Relaxed structures from a DFT study of an O vacancy in amorphous In-Ga-Zn oxide (In:Ga:Zn = 1:3:6)

They can include metastable forms and reference structures, such as a clean host or a free molecule. Learned potentials proposed many of the starting structures, and made any amorphous part.

A periodic cell (Ga21In7O83Zn42, charge +2), relaxed in r2SCAN:
153
Lattice="12.5908 0 0 0 12.5908 0 0 0 12.5908" pbc="T T T"
O 7.666 7.411 0.203
O 2.685 7.552 0.175
Zn 1.4 0.372 0.276
Ga 1.312 6.38 0.385
O 11.133 4.253 0.62
O 1.831 4.703 0.82
O 10.692 9.189 0.76
Zn 0.315 3.468 0.857
Ga 9.482 0.761 1.135
Zn 10.771 7.21 1.084
O 7.705 0.232 1.231
Ga 11.759 10.661 1.176
Zn 8.936 10.183 1.322
Ga 6.496 3.327 1.429
Zn 4.672 10.886 1.421
O 10.283 11.735 1.386
O 3.837 2.213 1.509
O 8.27 4.087 1.484
O 5.39 9.022 1.569
O 5.722 4.986 1.749
In 7.546 6.123 1.756
O 0.115 6.824 1.838
O 2.88 10.218 1.813
Zn 3.037 3.841 1.972
In 3.453 8.268 1.955
O 1.715 0.216 2.268
Zn 10.053 3.747 2.352
O 9.482 6.652 2.354
O 9.879 1.788 2.62
O 0.121 10.215 2.702
Zn 3.615 0.917 2.831
Zn 6.711 0.485 2.858
O 1.003 3.283 2.855
O 5.021 12.082 2.873
O 6.511 2.389 3.006
Ga 1.764 11.039 2.998
Zn 0.205 5.167 3.097
O 8.056 10.095 3.066
Zn 0.602 1.466 3.19
Zn 0.017 8.339 3.306
Zn 6.469 8.952 3.282
Zn 4.948 5.64 3.414
O 3.442 6.816 3.358
O 6.719 6.98 3.571
O 11.065 4.615 3.723
O 3.715 4.022 3.816
Ga 10.144 6.196 3.972
Ga 10.185 1.127 4.281
O 11.982 1.095 4.529
O 11.197 7.596 4.507
In 5.383 2.971 4.613
O 1.496 8.402 4.58
Ga 8.332 10.998 4.63
O 4.145 1.221 4.706
Zn 2.039 3.668 4.652
O 2.546 11.25 4.663
O 7.264 12.554 4.696
O 5.394 9.547 4.82
O 1.161 5.455 4.905
Ga 2.402 6.866 4.884
In 4.725 11.509 4.878
O 9.94 11.956 4.969
O 8.902 5.439 5.112
Ga 7.213 6.13 5.152
O 5.742 5.014 5.261
O 9.338 2.133 5.61
Zn 1.638 9.938 5.792
Ga 7.776 1.185 6.023
O 12.284 10.247 6.001
Zn 12.325 2.15 6.099
O 1.665 2.452 6.076
O 7.933 9.973 6.091
Zn 9.763 4.033 6.179
O 6.501 2.46 6.322
Ga 11.255 11.715 6.298
In 11.371 8.448 6.366
Zn 6.234 8.816 6.368
O 3.319 6.571 6.494
In 3.459 1.259 6.643
Zn 0.235 5.505 6.671
O 7.227 7.143 6.654
O 11.632 3.846 6.792
Zn 4.623 5.122 6.885
O 4.834 12.133 6.908
O 12.07 0.509 7.172
O 3.871 3.253 7.399
O 0.076 7.284 7.42
O 2.5 9.468 7.496
O 7.932 0.3 7.629
O 9.711 8.321 7.629
Ga 8.787 9.98 7.695
Zn 1.993 3.353 7.821
Ga 3.366 7.884 7.795
O 10.279 11.079 7.816
O 9.236 5.127 7.926
Ga 8.57 6.866 7.904
O 2.439 0.086 8.001
O 5.157 8.259 8.032
Zn 3.469 11.032 8.045
Zn 6.62 3.246 8.066
O 1.018 4.884 8.444
Ga 0.74 0.418 8.507
O 5.59 4.962 8.622
Zn 12.058 3.576 8.687
In 6.177 12.514 8.671
O 7.46 10.299 8.931
Zn 9.071 1.012 8.968
O 0.861 2.173 9.108
Zn 0.638 7.937 9.069
O 8.204 2.745 9.199
O 5.618 1.932 9.354
Zn 4.415 3.459 9.389
Zn 5.931 6.752 9.368
O 2.593 7.192 9.439
Ga 9.208 4.255 9.545
O 7.802 7.2 9.527
Zn 5.764 9.472 9.481
O 4.816 11.189 9.49
Ga 11.021 11.49 9.497
O 0.28 11.553 9.574
O 10.7 0.686 9.767
Ga 1.913 5.477 9.968
O 10.934 3.785 10.189
O 2.89 3.974 10.39
O 7.438 0.076 10.622
O 0.097 8.877 10.565
O 10.163 10.337 10.582
Zn 8.318 10.672 10.62
Zn 7.072 2.149 10.773
O 5.278 8.157 10.835
Zn 1.847 2.364 10.851
O 2.707 10.14 10.925
Ga 0.934 10.446 10.97
Zn 3.764 11.737 11.026
O 8.451 4.761 11.108
Zn 3.33 8.305 11.087
Zn 11.271 1.846 11.216
O 0.667 5.964 11.244
Zn 8.522 6.714 11.258
Zn 10.91 8.741 11.344
O 2.852 0.809 11.544
Zn 11.438 5.25 11.485
O 10.46 6.905 11.716
O 9.633 1.803 12.248
O 0.384 1.984 12.176
Ga 6.9 12.128 12.342
O 6.178 2.452 12.413
Zn 9.284 3.69 12.445
Zn 6.311 8.666 12.441
O 7.548 10.342 12.385
Zn 4.469 1.499 12.483
O 0.347 11.325 12.492
O 5.075 12.069 12.508

A periodic cell (Ga21In7O83Zn42, charge +2), relaxed in HSE06:
153
Lattice="12.5908 0 0 0 12.5908 0 0 0 12.5908" pbc="T T T"
O 7.648 7.368 0.176
O 2.74 7.481 0.163
Zn 1.422 0.375 0.279
Ga 1.253 6.471 0.422
O 11.13 4.217 0.608
O 10.659 9.261 0.704
Zn 0.272 3.392 0.965
Zn 10.72 7.301 1.063
O 7.714 0.23 1.237
Ga 9.484 0.784 1.16
Ga 11.761 10.684 1.167
O 1.573 4.91 1.323
Zn 8.942 10.241 1.333
Ga 6.507 3.347 1.425
Zn 4.676 10.873 1.436
O 10.308 11.778 1.417
O 3.701 2.193 1.451
O 8.274 4.088 1.504
O 5.421 9.017 1.557
O 5.732 4.997 1.743
In 7.55 6.125 1.752
O 0.036 7.044 1.76
O 2.904 10.143 1.815
In 3.52 8.217 1.917
Zn 2.955 3.787 2.024
O 1.741 0.138 2.263
O 9.467 6.676 2.338
Zn 10.082 3.764 2.358
O 9.883 1.804 2.651
O 0.113 10.245 2.696
Zn 3.606 0.917 2.819
Zn 6.704 0.479 2.861
O 0.998 3.071 2.899
O 5.008 12.081 2.882
O 6.43 2.377 2.973
Zn 0.317 5.208 2.986
Ga 1.79 10.974 2.983
O 8.061 10.107 3.073
Zn 0.597 1.28 3.265
Zn 12.588 8.376 3.309
Zn 6.489 8.943 3.283
Zn 4.953 5.617 3.417
O 3.497 6.851 3.385
O 11.167 4.7 3.622
O 6.744 6.971 3.566
O 3.705 4.013 3.84
Ga 10.181 6.216 3.932
Ga 10.163 1.112 4.299
O 11.154 7.652 4.499
O 11.95 1.006 4.599
In 5.368 2.957 4.613
Zn 1.991 3.632 4.631
O 1.48 8.385 4.587
Ga 8.323 10.995 4.642
O 4.121 1.222 4.702
O 2.549 11.203 4.656
O 7.285 12.568 4.691
O 5.42 9.564 4.817
O 1.182 5.452 4.872
Ga 2.412 6.865 4.872
In 4.697 11.493 4.874
O 9.922 11.945 4.978
O 8.945 5.412 5.059
Ga 7.253 6.102 5.125
O 5.774 4.993 5.244
O 9.33 2.13 5.624
Zn 1.623 9.912 5.8
Ga 7.769 1.184 6.031
O 12.277 10.249 6.021
Zn 12.32 2.133 6.12
O 1.656 2.44 6.09
O 7.938 9.978 6.104
Zn 9.762 4.037 6.2
O 6.491 2.456 6.309
Zn 6.264 8.801 6.349
Ga 11.264 11.732 6.282
In 11.352 8.458 6.356
O 3.327 6.569 6.485
In 3.452 1.262 6.634
Zn 0.246 5.514 6.645
O 7.26 7.121 6.62
O 11.642 3.851 6.787
Zn 4.637 5.116 6.858
O 4.818 12.138 6.89
O 12.057 0.506 7.208
O 3.863 3.244 7.397
O 0.059 7.293 7.388
O 2.484 9.439 7.525
O 7.902 0.316 7.646
O 9.709 8.327 7.622
Ga 8.798 9.989 7.703
Zn 1.987 3.357 7.816
Ga 3.391 7.869 7.786
O 10.277 11.098 7.8
O 9.235 5.125 7.926
Ga 8.578 6.867 7.894
O 2.431 0.084 7.973
O 5.173 8.253 8.013
Zn 3.455 11.033 8.036
Zn 6.609 3.233 8.06
O 1.028 4.897 8.446
Ga 0.749 0.424 8.51
O 5.582 4.962 8.609
Zn 12.069 3.598 8.688
In 6.152 12.529 8.665
O 7.477 10.296 8.941
Zn 9.042 1.011 9.003
Zn 0.707 8.024 8.978
O 0.868 2.177 9.11
O 8.191 2.754 9.2
O 5.601 1.936 9.348
Zn 4.406 3.484 9.38
Zn 5.939 6.747 9.372
O 2.6 7.184 9.431
Ga 9.21 4.25 9.544
O 7.808 7.179 9.512
Zn 5.776 9.475 9.455
O 4.815 11.191 9.47
Ga 11.029 11.512 9.47
O 0.285 11.567 9.579
O 10.684 0.691 9.787
Ga 1.912 5.484 9.974
O 10.935 3.799 10.18
O 2.892 3.985 10.414
O 0.131 8.875 10.527
O 10.173 10.336 10.527
O 7.421 0.09 10.627
Zn 8.336 10.685 10.622
Zn 7.039 2.155 10.767
Zn 1.854 2.351 10.844
O 5.288 8.171 10.82
O 2.708 10.135 10.937
Ga 0.937 10.45 10.966
Zn 3.782 11.719 11.03
O 8.461 4.749 11.106
Zn 3.341 8.301 11.083
Zn 11.275 1.86 11.23
Zn 8.54 6.699 11.243
O 0.718 5.862 11.33
Zn 10.937 8.754 11.3
O 2.858 0.793 11.52
Zn 11.44 5.25 11.51
O 10.474 6.921 11.689
O 0.407 2.005 12.195
O 9.643 1.805 12.268
Ga 6.904 12.135 12.346
O 6.166 2.463 12.422
Zn 6.341 8.666 12.427
O 7.558 10.36 12.379
Zn 4.468 1.494 12.483
Zn 9.28 3.69 12.458
O 0.355 11.328 12.485
O 5.082 12.066 12.52

A periodic cell (Ga21In7O83Zn42, charge +2), relaxed in r2SCAN:
153
Lattice="12.5908 0 0 0 12.5908 0 0 0 12.5908" pbc="T T T"
O 5.009 12.096 0.074
Zn 1.323 0.455 0.191
Zn 9.456 3.933 0.178
O 2.641 7.712 0.238
Ga 1.366 6.438 0.313
O 7.757 7.637 0.43
O 11.288 4.694 0.478
O 1.97 4.756 0.572
Zn 0.342 3.663 0.678
O 10.535 9.426 0.788
Zn 10.881 6.712 1.034
Ga 9.466 0.907 1.118
O 7.838 0.122 1.234
Ga 11.676 10.784 1.196
Zn 8.647 9.434 1.253
O 4.102 2.447 1.457
Ga 6.239 3.291 1.533
O 8.218 4.03 1.718
O 5.713 5.057 1.731
O 5.326 9.035 1.653
Zn 4.706 10.962 1.655
In 7.561 6.111 1.84
O 0.176 6.835 1.83
O 10.793 12.333 1.795
Zn 3.021 3.937 1.931
O 2.919 10.33 2.027
O 1.62 0.311 2.126
In 3.359 8.347 2.086
O 9.522 6.718 2.384
O 1.052 3.502 2.693
O 0.048 10.245 2.68
Zn 7.141 0.7 2.95
Zn 4.353 1.266 2.886
O 9.363 1.599 2.929
Ga 1.623 11.214 2.928
Zn 0.699 1.691 2.979
Zn 9.587 3.514 3.011
O 5.383 12.178 2.965
Zn 0.123 5.227 3.083
O 8.079 9.968 3.068
O 6.231 2.398 3.201
O 3.465 6.745 3.331
Zn 6.414 8.91 3.349
Zn 12.551 8.395 3.351
Zn 4.959 5.541 3.469
Ga 10.615 0.356 3.567
O 6.775 6.971 3.632
O 10.999 4.567 3.682
O 3.715 3.921 3.841
Ga 10.136 6.18 4.014
O 12.003 1.243 4.256
O 1.615 8.476 4.412
Zn 1.999 3.798 4.617
O 11.244 7.516 4.615
Ga 8.455 10.866 4.602
O 2.041 11.461 4.71
O 4.133 1.08 4.849
Ga 2.43 6.909 4.847
O 7.504 12.55 4.777
O 1.132 5.549 4.886
O 5.434 9.629 4.857
O 10.148 11.703 4.853
In 5.329 11.72 5.011
O 8.889 5.354 5.131
In 5.158 2.962 5.157
Ga 7.22 6.132 5.231
O 5.715 5.074 5.308
In 2.296 0.618 5.733
Zn 1.618 9.871 5.789
O 1.39 2.48 5.855
Zn 11.851 2.193 5.962
Ga 8.028 1.209 6.105
O 8.004 9.976 6.117
O 12.266 10.051 6.07
O 6.835 2.586 6.332
Ga 11.332 11.574 6.335
O 9.659 2.128 6.407
Zn 6.222 8.893 6.439
Zn 9.706 4.145 6.486
O 3.306 6.72 6.477
In 11.323 8.309 6.541
Zn 0.33 5.519 6.705
O 7.257 7.202 6.697
O 11.652 3.966 6.814
O 12.308 0.419 6.902
Zn 4.625 5.342 6.948
O 5.227 11.792 7.023
O 3.98 3.443 7.079
O 2.586 9.592 7.431
Zn 2.168 3.128 7.585
O 0.027 7.191 7.639
O 2.451 0.058 7.706
O 8.057 0.282 7.698
Ga 3.358 8.002 7.812
O 9.674 8.399 7.795
Ga 8.79 10.098 7.752
O 10.319 11.156 7.855
Zn 3.65 11.124 7.975
Zn 6.784 3.313 8.123
O 9.188 5.259 8.097
Ga 8.491 6.981 8.059
O 5.169 8.297 8.087
O 1.275 4.768 8.31
Ga 0.808 0.386 8.43
Zn 9.442 1.443 8.411
Zn 12.236 3.587 8.639
O 5.645 5.023 8.626
In 6.286 12.537 8.735
O 1.008 2.142 8.977
O 7.471 10.333 8.994
Zn 4.456 3.413 9.147
O 5.741 1.988 9.327
O 8.319 2.824 9.32
O 2.655 7.226 9.43
Zn 0.562 7.717 9.372
Zn 5.862 6.78 9.461
Zn 5.748 9.532 9.534
Ga 10.996 11.684 9.538
O 10.828 0.92 9.591
O 4.829 11.261 9.592
O 0.271 11.628 9.565
Ga 9.244 4.358 9.715
O 7.725 7.274 9.687
Ga 2.089 5.434 9.84
O 11.05 3.905 10.109
O 3.045 3.95 10.318
O 0.021 8.949 10.645
O 10.167 10.604 10.707
Zn 8.3 10.795 10.68
O 7.375 0.065 10.773
Zn 7.175 2.095 10.815
Zn 1.925 2.404 10.762
O 5.228 8.17 10.88
O 0.786 6.11 11.043
O 2.656 10.19 10.979
Ga 0.889 10.503 10.969
Zn 11.287 2.018 11.117
Zn 3.289 8.368 11.112
Zn 3.776 11.732 11.125
Zn 11.523 5.459 11.232
O 8.608 4.9 11.322
Zn 8.536 6.865 11.387
O 2.865 0.859 11.539
Zn 10.86 8.945 11.469
O 10.494 7.063 11.698
O 0.412 2.131 12.068
Zn 4.492 1.539 12.416
O 9.816 2.044 12.384
O 7.418 10.274 12.37
O 6.277 2.388 12.482
Zn 6.169 8.657 12.499
O 0.244 11.406 12.461
Ga 6.826 12.069 12.452

A periodic cell (Ga21In7O83Zn42, charge +2), relaxed in HSE06:
153
Lattice="12.5908 0 0 0 12.5908 0 0 0 12.5908" pbc="T T T"
O 5.001 12.083 0.087
Zn 1.362 0.464 0.198
Zn 9.537 3.947 0.163
O 2.661 7.706 0.246
Ga 1.392 6.429 0.324
O 7.772 7.649 0.426
O 11.339 4.715 0.471
O 2.005 4.761 0.589
Zn 0.386 3.662 0.656
O 10.546 9.443 0.763
Zn 10.91 6.73 1.023
Ga 9.473 0.893 1.123
O 7.816 0.176 1.203
Ga 11.698 10.788 1.188
Zn 8.673 9.468 1.251
O 3.532 2.085 1.475
Ga 6.493 3.356 1.524
O 8.303 4.057 1.726
O 5.801 5.056 1.735
O 5.335 9.047 1.654
Zn 4.687 10.972 1.682
O 0.198 6.833 1.827
O 10.751 12.293 1.809
Zn 3.006 3.838 1.917
In 7.599 6.168 1.856
O 1.38 0.203 2.119
In 3.389 8.345 2.069
O 2.921 10.312 2.094
O 9.553 6.726 2.38
O 1.023 3.504 2.704
O 0.029 10.191 2.672
Zn 7.131 0.68 2.947
Zn 4.368 1.252 2.893
O 9.356 1.588 2.928
Zn 0.686 1.69 2.962
Zn 9.657 3.477 3.039
Ga 1.58 11.17 2.955
O 5.406 12.157 2.997
O 6.167 2.381 3.083
Zn 0.135 5.233 3.082
O 8.094 9.988 3.072
Zn 4.957 5.526 3.434
O 3.507 6.789 3.355
Zn 12.551 8.37 3.367
Zn 6.425 8.931 3.353
Ga 10.615 0.346 3.566
O 6.814 6.994 3.636
O 11.01 4.593 3.69
O 3.738 3.901 3.802
Ga 10.133 6.187 4.018
O 11.955 1.3 4.239
O 1.59 8.466 4.458
Zn 2.006 3.795 4.581
O 11.229 7.516 4.634
Ga 8.472 10.867 4.612
O 1.998 11.474 4.727
O 7.525 12.56 4.785
O 4.179 1.08 4.87
O 1.169 5.549 4.886
Ga 2.448 6.922 4.854
O 5.463 9.644 4.872
O 10.16 11.696 4.854
In 5.374 11.72 5.032
O 8.89 5.353 5.126
In 5.138 2.973 5.165
Ga 7.225 6.129 5.222
O 5.72 5.074 5.279
In 2.349 0.615 5.727
O 1.426 2.458 5.824
Zn 1.601 9.877 5.813
Zn 11.865 2.191 5.962
Ga 8.021 1.222 6.118
O 8.019 9.983 6.125
O 12.25 10.052 6.114
O 6.822 2.598 6.306
Ga 11.32 11.576 6.347
O 9.633 2.141 6.435
Zn 6.242 8.88 6.441
Zn 9.716 4.15 6.496
O 3.327 6.731 6.478
In 11.322 8.306 6.544
Zn 0.339 5.52 6.696
O 7.264 7.184 6.695
O 11.664 3.961 6.809
O 12.279 0.426 6.908
Zn 4.643 5.35 6.933
O 5.213 11.819 7.026
O 3.975 3.461 7.063
O 2.595 9.585 7.441
Zn 2.156 3.139 7.56
O 0.01 7.185 7.63
O 2.439 0.053 7.687
O 8.017 0.313 7.714
Ga 3.374 8.003 7.813
O 9.67 8.39 7.78
Ga 8.796 10.086 7.763
O 10.297 11.172 7.857
Zn 3.644 11.129 7.978
Zn 6.779 3.302 8.114
O 9.188 5.252 8.109
Ga 8.495 6.97 8.058
O 5.18 8.296 8.089
O 1.274 4.774 8.311
Ga 0.803 0.391 8.407
Zn 9.408 1.453 8.441
Zn 12.236 3.597 8.641
O 5.646 5.029 8.619
In 6.258 12.553 8.736
O 1.006 2.142 8.951
O 7.481 10.329 8.999
Zn 4.452 3.447 9.139
O 5.716 1.998 9.313
O 8.285 2.839 9.35
Zn 0.593 7.745 9.337
O 2.66 7.223 9.421
Zn 5.871 6.783 9.468
Zn 5.758 9.534 9.53
O 0.266 11.642 9.546
Ga 10.997 11.692 9.53
O 10.802 0.92 9.606
O 4.835 11.259 9.586
Ga 9.237 4.354 9.727
O 7.736 7.253 9.685
Ga 2.085 5.436 9.84
O 11.045 3.919 10.105
O 3.034 3.952 10.305
O 0.018 8.969 10.598
Zn 1.936 2.377 10.736
O 10.158 10.608 10.68
Zn 8.299 10.834 10.676
O 7.332 0.088 10.782
Zn 7.081 2.107 10.83
O 5.236 8.181 10.886
O 2.648 10.184 10.973
Ga 0.886 10.516 10.951
Zn 11.301 2.006 11.122
O 0.811 6.11 11.06
Zn 3.294 8.37 11.115
Zn 3.777 11.725 11.117
Zn 11.544 5.477 11.219
O 8.623 4.896 11.34
Zn 8.553 6.861 11.388
O 2.858 0.826 11.489
Zn 10.876 8.959 11.452
O 10.506 7.072 11.689
O 0.428 2.138 12.051
O 9.862 2.048 12.424
O 7.429 10.292 12.37
O 0.233 11.404 12.434
Zn 4.438 1.524 12.511
O 6.182 2.454 12.523
Zn 6.186 8.669 12.502
Ga 6.808 12.062 12.454

A periodic cell (Ga21In7O83Zn42, charge +2), relaxed in r2SCAN:
153
Lattice="12.5908 0 0 0 12.5908 0 0 0 12.5908" pbc="T T T"
O 7.489 7.291 0.085
O 2.724 7.484 0.204
Zn 1.413 0.501 0.289
Zn 9.54 3.887 0.332
Ga 1.3 6.392 0.436
Zn 0.21 3.644 0.503
O 11.27 4.731 0.463
O 10.686 9.189 0.683
Zn 10.78 7.139 0.923
Ga 11.703 10.727 1.044
O 7.69 0.358 1.123
Ga 9.492 0.834 1.161
Zn 8.956 10.188 1.258
O 10.224 11.773 1.321
O 1.609 4.741 1.43
Zn 4.64 11.036 1.45
Ga 6.135 3.249 1.48
O 5.343 9.123 1.516
O 4.231 2.399 1.577
O 8.018 4.037 1.57
O 5.426 4.979 1.702
In 7.465 6.075 1.672
Zn 3.425 4.15 1.826
O 0.098 7.033 1.764
In 3.391 8.399 1.945
O 2.923 10.353 2.039
O 1.907 0.381 2.162
O 9.487 6.49 2.185
O 0.038 10.352 2.586
Zn 6.883 0.577 2.838
O 9.407 1.624 2.846
O 5.108 12.299 2.849
Zn 3.596 1.047 2.867
Zn 0.37 5.417 2.948
Ga 1.616 11.285 2.928
O 8.125 10.113 3.03
Zn 6.496 9.01 3.141
O 6.626 2.526 3.2
O 3.386 6.814 3.215
Zn 12.465 8.519 3.265
Zn 8.507 3.283 3.374
Zn 4.951 5.76 3.476
O 6.722 6.976 3.469
O 11.429 4.481 3.64
Ga 10.268 5.907 3.707
O 3.774 4.018 3.802
Ga 10.315 1.094 4.329
O 12.057 1.462 4.25
O 1.504 8.581 4.349
O 11.124 7.421 4.371
O 5.465 9.662 4.642
Ga 8.424 10.993 4.596
O 8.824 5.029 4.678
Ga 2.347 7.044 4.734
O 1.901 11.603 4.739
O 7.292 12.532 4.726
In 5.329 2.945 4.787
O 1.2 5.534 4.817
In 5.104 11.694 4.848
O 4.148 1.187 4.936
Zn 2.301 3.886 4.865
Zn 12.131 3.224 5.017
Ga 7.312 6.104 5.011
O 10.004 11.97 5.016
Zn 1.002 0.672 5.22
O 5.824 5.009 5.201
O 9.24 2.217 5.497
O 1.365 2.596 5.807
Zn 1.493 9.946 5.783
O 12.08 9.996 5.817
Ga 7.841 1.121 6.139
O 8.036 9.969 6.059
O 3.32 6.763 6.223
Zn 6.245 8.927 6.241
Zn 9.599 4.024 6.331
In 11.168 8.226 6.269
Ga 11.259 11.517 6.341
O 6.498 2.358 6.433
O 7.264 7.143 6.485
O 11.523 4.081 6.674
Zn 4.623 5.353 6.673
Zn 0.282 5.626 6.666
O 12.437 0.214 6.829
O 5.116 11.835 6.898
In 4.168 1.198 7.135
O 3.878 3.437 7.201
O 0.01 7.348 7.382
O 2.294 9.322 7.514
Zn 1.984 3.224 7.584
O 8.079 0.243 7.714
O 9.625 8.232 7.669
O 4.978 8.853 7.712
Ga 8.834 9.952 7.702
Ga 3.506 7.705 7.828
O 2.647 12.523 7.81
O 9.056 5.095 7.926
Ga 8.399 6.849 7.926
Zn 3.666 10.731 7.907
O 10.353 11.006 7.882
Ga 0.952 0.305 8.304
Zn 6.555 2.86 8.341
O 1.081 4.829 8.306
O 4.486 6.092 8.428
Zn 12.115 3.468 8.451
Zn 0.861 8.448 8.715
In 6.345 12.18 8.735
O 5.302 1.452 8.88
O 0.958 2.083 8.884
O 7.516 10.155 8.954
Zn 4.283 4.101 9.158
Zn 8.87 0.921 9.431
O 8.206 2.704 9.385
Zn 5.806 9.232 9.432
O 7.633 7.152 9.538
O 2.426 7.33 9.458
O 4.84 10.995 9.541
O 0.361 11.627 9.518
Ga 11.094 11.578 9.524
Ga 9.262 4.184 9.552
O 6.1 4.373 9.635
O 10.73 0.764 9.721
Ga 1.849 5.577 9.845
Zn 5.861 6.397 9.758
O 11.04 3.829 9.998
O 2.82 4.066 10.348
O 0.149 8.997 10.408
Zn 1.929 2.356 10.644
O 7.576 12.459 10.577
Zn 8.376 10.546 10.666
O 10.242 10.46 10.653
O 5.204 8.052 10.841
Zn 7.046 3.449 11.049
Ga 0.963 10.533 10.968
Zn 3.806 11.759 10.957
Zn 11.317 1.9 11.143
Zn 3.245 8.311 11.069
O 8.623 4.693 11.235
Zn 11.448 5.383 11.197
Zn 8.532 6.709 11.205
Zn 11.012 8.8 11.228
O 2.714 10.178 11.152
O 0.767 5.796 11.35
O 2.884 0.859 11.499
O 10.435 7.003 11.5
O 0.474 2.115 12.032
Ga 6.917 12.149 12.281
Zn 4.471 1.521 12.412
O 6.154 2.51 12.375
Zn 6.235 8.693 12.411
O 7.521 10.315 12.409
O 0.301 11.473 12.424
O 9.946 2.03 12.487
O 5.096 12.129 12.481

A periodic cell (Ga21In7O83Zn42, charge +2), relaxed in HSE06:
153
Lattice="12.5908 0 0 0 12.5908 0 0 0 12.5908" pbc="T T T"
O 7.47 7.257 0.083
O 2.721 7.48 0.209
Zn 1.415 0.498 0.287
Zn 9.54 3.884 0.325
Ga 1.299 6.388 0.436
Zn 0.215 3.64 0.511
O 11.274 4.72 0.455
O 10.694 9.198 0.679
Zn 10.775 7.151 0.922
Ga 11.711 10.729 1.042
O 7.697 0.343 1.12
Ga 9.492 0.829 1.171
Zn 8.967 10.2 1.264
O 10.238 11.778 1.319
O 1.612 4.743 1.43
Ga 6.132 3.261 1.48
O 5.351 9.118 1.52
Zn 4.644 11.03 1.474
O 4.235 2.399 1.583
O 8.016 4.049 1.571
O 5.426 4.984 1.704
In 7.472 6.075 1.679
Zn 3.433 4.149 1.829
O 0.098 7.033 1.757
In 3.41 8.391 1.926
O 2.933 10.331 2.065
O 1.924 0.364 2.157
O 9.487 6.49 2.184
O 0.046 10.35 2.576
Zn 6.891 0.586 2.835
Zn 3.607 1.042 2.871
O 9.395 1.612 2.856
Zn 0.369 5.428 2.946
Ga 1.622 11.277 2.927
O 5.12 12.297 2.865
O 8.141 10.11 3.04
Zn 6.508 9.008 3.148
O 6.625 2.534 3.194
O 3.404 6.845 3.228
Zn 12.462 8.521 3.265
Zn 8.507 3.283 3.359
Zn 4.954 5.762 3.475
O 6.735 6.965 3.468
O 11.43 4.5 3.644
Ga 10.263 5.914 3.708
O 3.788 4.014 3.805
O 12.042 1.471 4.246
Ga 10.309 1.09 4.336
O 11.101 7.428 4.378
O 1.478 8.566 4.371
O 5.495 9.681 4.647
Ga 8.434 10.988 4.603
O 8.823 5.03 4.675
Ga 2.349 7.049 4.734
O 1.869 11.603 4.734
O 7.309 12.533 4.73
In 5.342 2.949 4.784
O 1.211 5.536 4.811
O 4.179 1.195 4.946
Zn 2.309 3.895 4.86
In 5.152 11.703 4.855
Zn 12.13 3.23 5.014
Ga 7.311 6.096 5.013
O 10.01 11.966 5.016
Zn 0.978 0.674 5.216
O 5.821 5.012 5.203
O 9.255 2.204 5.512
O 1.367 2.602 5.793
Zn 1.474 9.947 5.781
O 12.061 9.99 5.846
Ga 7.845 1.128 6.142
O 8.046 9.975 6.066
O 3.311 6.763 6.226
Zn 6.253 8.926 6.246
Zn 9.602 4.025 6.33
In 11.164 8.221 6.268
O 6.522 2.383 6.415
Ga 11.248 11.514 6.351
O 7.281 7.139 6.477
O 11.524 4.082 6.673
Zn 4.606 5.347 6.672
Zn 0.281 5.625 6.669
O 12.427 0.208 6.832
O 5.11 11.84 6.892
In 4.163 1.194 7.125
O 3.869 3.429 7.206
O 12.574 7.34 7.384
O 2.297 9.321 7.511
Zn 1.973 3.217 7.578
O 8.06 0.253 7.717
O 9.622 8.231 7.656
O 4.976 8.846 7.709
Ga 8.835 9.948 7.709
Ga 3.506 7.705 7.824
O 2.639 12.54 7.794
O 9.056 5.093 7.928
Ga 8.405 6.845 7.923
Zn 3.656 10.741 7.902
O 10.338 11.017 7.887
Ga 0.947 0.307 8.298
Zn 6.554 2.858 8.333
O 1.081 4.826 8.306
O 4.484 6.095 8.425
Zn 12.113 3.478 8.456
Zn 0.862 8.438 8.704
In 6.337 12.184 8.729
O 5.304 1.446 8.847
O 0.954 2.079 8.882
O 7.514 10.153 8.952
Zn 4.271 4.112 9.155
Zn 8.855 0.922 9.434
O 8.201 2.707 9.384
Zn 5.79 9.25 9.423
Ga 9.257 4.181 9.549
O 7.641 7.133 9.532
O 2.424 7.321 9.452
O 4.835 11.013 9.53
O 0.354 11.638 9.518
Ga 11.089 11.58 9.525
O 6.087 4.368 9.627
O 10.71 0.755 9.742
Zn 5.861 6.401 9.749
Ga 1.842 5.574 9.845
O 11.031 3.839 9.993
O 2.811 4.068 10.345
O 0.148 9.009 10.391
Zn 1.928 2.349 10.644
O 10.237 10.452 10.636
O 7.557 12.452 10.577
Zn 8.374 10.555 10.659
O 5.205 8.066 10.837
Zn 7.034 3.456 11.041
Ga 0.961 10.535 10.957
Zn 3.81 11.75 10.971
Zn 3.242 8.307 11.066
O 2.707 10.178 11.141
Zn 11.312 1.892 11.157
O 8.623 4.686 11.229
Zn 11.448 5.389 11.202
Zn 8.531 6.698 11.206
Zn 11.019 8.801 11.222
O 0.769 5.801 11.351
O 2.894 0.862 11.504
O 10.432 7.009 11.503
O 0.475 2.113 12.035
Ga 6.917 12.133 12.283
Zn 4.482 1.514 12.426
O 6.153 2.525 12.382
Zn 6.244 8.681 12.415
O 7.529 10.31 12.408
O 0.306 11.464 12.419
O 9.954 2.026 12.51
O 5.1 12.117 12.494
